Relaxed structures: La3AuGa3Ge2

In La3AuGa3Ge2, one Au atom in 6 was replaced by Zn, Cd or Hg. All runs used one cell of 54 atoms, in which the atoms and the lattice relaxed.

La3AuGa3Ge2 (P31m), relaxed in r2SCAN:
{"group": "P31m", "cell": {"a": 7.403, "c": 4.417}, "sites": [["Au", "1a", 0, 0, 0], ["Ga", "3c", 0, 0.7687, 0.5002], ["Ge", "2b", "1/3", "2/3", 0.4998], ["La", "3c", 0, 0.4107, 0.9999]]}

La3AuGa3Ge2 (P31m), relaxed in PBEsol:
{"group": "P31m", "cell": {"a": 7.29, "c": 4.379}, "sites": [["Au", "1a", 0, 0, 0.9996], ["Ga", "3c", 0, 0.2344, 0.4997], ["Ge", "2b", "1/3", "2/3", 0.5003], ["La", "3c", 0, 0.5868, 0.0003]]}

La3AuGa3Ge2 (P31m), relaxed in r2SCAN+rVV10:
{"group": "P31m", "cell": {"a": 7.356, "c": 4.405}, "sites": [["Au", "1a", 0, 0, 0.9999], ["Ga", "3c", 0, 0.2315, 0.4998], ["Ge", "2b", "1/3", "2/3", 0.5002], ["La", "3c", 0, 0.5883, 0.0001]]}

Zn substituting for Au in La3AuGa3Ge2 (P31m), 1 in 6, relaxed in r2SCAN:
{"group": "R3m", "cell": {"a": 12.857, "c": 26.33}, "sites": [["Au", "3a", 0, 0, 0.1704], ["Au", "3a", 0, 0, 0.3313], ["Au", "3a", 0, 0, 0.4978], ["Au", "3a", 0, 0, 0.6711], ["Au", "3a", 0, 0, 0.8313], ["Ga", "9b", 0.0739, 0.1479, 0.082], ["Ga", "9b", 0.0745, 0.1491, 0.5838], ["Ga", "9b", 0.0773, 0.1546, 0.9175], ["Ga", "9b", 0.0784, 0.1567, 0.4164], ["Ga", "9b", 0.0796, 0.1592, 0.2502], ["Ga", "9b", 0.0796, 0.1592, 0.7503], ["Ge", "18c", 0.0065, 0.3378, 0.9165], ["Ge", "18c", 0.0074, 0.3353, 0.4168], ["La", "9b", 0.1967, 0.3933, 0.0017], ["La", "9b", 0.1969, 0.3939, 0.1663], ["La", "9b", 0.1969, 0.3939, 0.5029], ["La", "9b", 0.1972, 0.3945, 0.8308], ["La", "9b", 0.1975, 0.3949, 0.3317], ["La", "9b", 0.1985, 0.3971, 0.6667], ["Zn", "3a", 0, 0, 0.9979]]}

Zn substituting for Au in La3AuGa3Ge2 (P31m), 1 in 6, relaxed in PBEsol:
{"group": "R3m", "cell": {"a": 12.649, "c": 26.16}, "sites": [["Au", "3a", 0, 0, 0.1676], ["Au", "3a", 0, 0, 0.333], ["Au", "3a", 0, 0, 0.5], ["Au", "3a", 0, 0, 0.6675], ["Au", "3a", 0, 0, 0.8328], ["Ga", "9b", 0.0771, 0.1541, 0.0823], ["Ga", "9b", 0.0776, 0.1552, 0.9175], ["Ga", "9b", 0.0781, 0.1563, 0.5838], ["Ga", "9b", 0.0786, 0.1572, 0.4168], ["Ga", "9b", 0.0789, 0.1579, 0.25], ["Ga", "9b", 0.0789, 0.1579, 0.75], ["Ge", "18c", 0.0007, 0.3318, 0.2499], ["Ge", "18c", 0.002, 0.3337, 0.4167], ["La", "9b", 0.196, 0.3919, 0.0002], ["La", "9b", 0.1962, 0.3924, 0.8323], ["La", "9b", 0.1962, 0.3925, 0.3332], ["La", "9b", 0.1963, 0.3925, 0.1663], ["La", "9b", 0.1963, 0.3926, 0.5011], ["La", "9b", 0.1981, 0.3963, 0.6665], ["Zn", "3a", 0, 0, 0.9998]]}

Cd substituting for Au in La3AuGa3Ge2 (P31m), 1 in 6, relaxed in r2SCAN:
{"group": "R3m", "cell": {"a": 12.861, "c": 26.477}, "sites": [["Au", "3a", 0, 0, 0.1685], ["Au", "3a", 0, 0, 0.3334], ["Au", "3a", 0, 0, 0.4978], ["Au", "3a", 0, 0, 0.668], ["Au", "3a", 0, 0, 0.8336], ["Cd", "3a", 0, 0, 0.9988], ["Ga", "9b", 0.0755, 0.1511, 0.5833], ["Ga", "9b", 0.0769, 0.1538, 0.7504], ["Ga", "9b", 0.078, 0.1561, 0.2502], ["Ga", "9b", 0.0783, 0.1566, 0.0842], ["Ga", "9b", 0.0785, 0.1571, 0.4166], ["Ga", "9b", 0.0803, 0.1605, 0.9155], ["Ge", "18c", 0.002, 0.3376, 0.0836], ["Ge", "18c", 0.0039, 0.3368, 0.9164], ["La", "9b", 0.1946, 0.3891, 0.6668], ["La", "9b", 0.1965, 0.3931, 0.0003], ["La", "9b", 0.1968, 0.3936, 0.5013], ["La", "9b", 0.197, 0.394, 0.3329], ["La", "9b", 0.1971, 0.3942, 0.8316], ["La", "9b", 0.1973, 0.3946, 0.1671]]}

Cd substituting for Au in La3AuGa3Ge2 (P31m), 1 in 6, relaxed in PBEsol:
{"group": "R3m", "cell": {"a": 12.658, "c": 26.273}, "sites": [["Au", "3a", 0, 0, 0.1677], ["Au", "3a", 0, 0, 0.3335], ["Au", "3a", 0, 0, 0.4995], ["Au", "3a", 0, 0, 0.6672], ["Au", "3a", 0, 0, 0.8332], ["Cd", "3a", 0, 0, 0.9995], ["Ga", "9b", 0.0777, 0.1553, 0.5834], ["Ga", "9b", 0.0781, 0.1562, 0.7502], ["Ga", "9b", 0.0786, 0.1572, 0.2502], ["Ga", "9b", 0.0786, 0.1572, 0.4168], ["Ga", "9b", 0.0795, 0.159, 0.0845], ["Ga", "9b", 0.0802, 0.1604, 0.9154], ["Ge", "18c", 0.0005, 0.3313, 0.2497], ["Ge", "18c", 0.0009, 0.3356, 0.0835], ["La", "9b", 0.1939, 0.3878, 0.6666], ["La", "9b", 0.1956, 0.3913, 0.0001], ["La", "9b", 0.1959, 0.3919, 0.3332], ["La", "9b", 0.196, 0.3919, 0.5008], ["La", "9b", 0.1963, 0.3926, 0.8323], ["La", "9b", 0.1964, 0.3929, 0.1668]]}

Hg substituting for Au in La3AuGa3Ge2 (P31m), 1 in 6, relaxed in r2SCAN:
{"group": "R3m", "cell": {"a": 12.867, "c": 26.494}, "sites": [["Au", "3a", 0, 0, 0.1694], ["Au", "3a", 0, 0, 0.3348], ["Au", "3a", 0, 0, 0.4967], ["Au", "3a", 0, 0, 0.6683], ["Au", "3a", 0, 0, 0.8352], ["Ga", "9b", 0.0752, 0.1505, 0.5833], ["Ga", "9b", 0.0763, 0.1527, 0.7506], ["Ga", "9b", 0.0774, 0.1547, 0.0847], ["Ga", "9b", 0.0775, 0.1551, 0.2506], ["Ga", "9b", 0.0794, 0.1588, 0.4167], ["Ga", "9b", 0.083, 0.1661, 0.914], ["Ge", "18c", 0.0014, 0.3295, 0.4168], ["Ge", "18c", 0.0033, 0.3339, 0.9165], ["Hg", "3a", 0, 0, 0.9947], ["La", "9b", 0.1952, 0.3903, 0.6677], ["La", "9b", 0.1967, 0.3935, 0.5007], ["La", "9b", 0.1969, 0.3939, 0.0003], ["La", "9b", 0.1971, 0.3941, 0.3325], ["La", "9b", 0.1974, 0.3948, 0.168], ["La", "9b", 0.1975, 0.395, 0.8311]]}

Hg substituting for Au in La3AuGa3Ge2 (P31m), 1 in 6, relaxed in PBEsol:
{"group": "R3m", "cell": {"a": 12.657, "c": 26.292}, "sites": [["Au", "3a", 0, 0, 0.1676], ["Au", "3a", 0, 0, 0.3338], ["Au", "3a", 0, 0, 0.4996], ["Au", "3a", 0, 0, 0.667], ["Au", "3a", 0, 0, 0.8333], ["Ga", "9b", 0.0777, 0.1554, 0.5834], ["Ga", "9b", 0.078, 0.156, 0.7501], ["Ga", "9b", 0.0783, 0.1567, 0.2503], ["Ga", "9b", 0.0785, 0.157, 0.4169], ["Ga", "9b", 0.08, 0.1601, 0.0852], ["Ga", "9b", 0.0807, 0.1614, 0.9145], ["Ge", "18c", 0, 0.3319, 0.2498], ["Ge", "18c", 0.0006, 0.3321, 0.4167], ["Hg", "3a", 0, 0, 0.9993], ["La", "9b", 0.1942, 0.3884, 0.6667], ["La", "9b", 0.1958, 0.3916, 0.5004], ["La", "9b", 0.1958, 0.3916, 0.3332], ["La", "9b", 0.1958, 0.3916, 0.9999], ["La", "9b", 0.1963, 0.3926, 0.8323], ["La", "9b", 0.1964, 0.3929, 0.1671]]}

Hg substituting for Au in La3AuGa3Ge2 (P31m), 1 in 6, relaxed in r2SCAN+rVV10:
{"group": "R3m", "cell": {"a": 12.783, "c": 26.419}, "sites": [["Au", "3a", 0, 0, 0.1696], ["Au", "3a", 0, 0, 0.3339], ["Au", "3a", 0, 0, 0.4976], ["Au", "3a", 0, 0, 0.6687], ["Au", "3a", 0, 0, 0.8337], ["Ga", "9b", 0.0753, 0.1507, 0.5834], ["Ga", "9b", 0.0772, 0.1544, 0.7504], ["Ga", "9b", 0.0775, 0.155, 0.0849], ["Ga", "9b", 0.078, 0.156, 0.2506], ["Ga", "9b", 0.0787, 0.1574, 0.4167], ["Ga", "9b", 0.0816, 0.1633, 0.9142], ["Ge", "18c", 0.0021, 0.3378, 0.0835], ["Ge", "18c", 0.0039, 0.3349, 0.9165], ["Hg", "3a", 0, 0, 0.9964], ["La", "9b", 0.1948, 0.3896, 0.6671], ["La", "9b", 0.1963, 0.3925, 0.501], ["La", "9b", 0.1964, 0.3928, 0.0006], ["La", "9b", 0.1966, 0.3933, 0.3324], ["La", "9b", 0.197, 0.394, 0.1675], ["La", "9b", 0.1971, 0.3941, 0.8313]]}
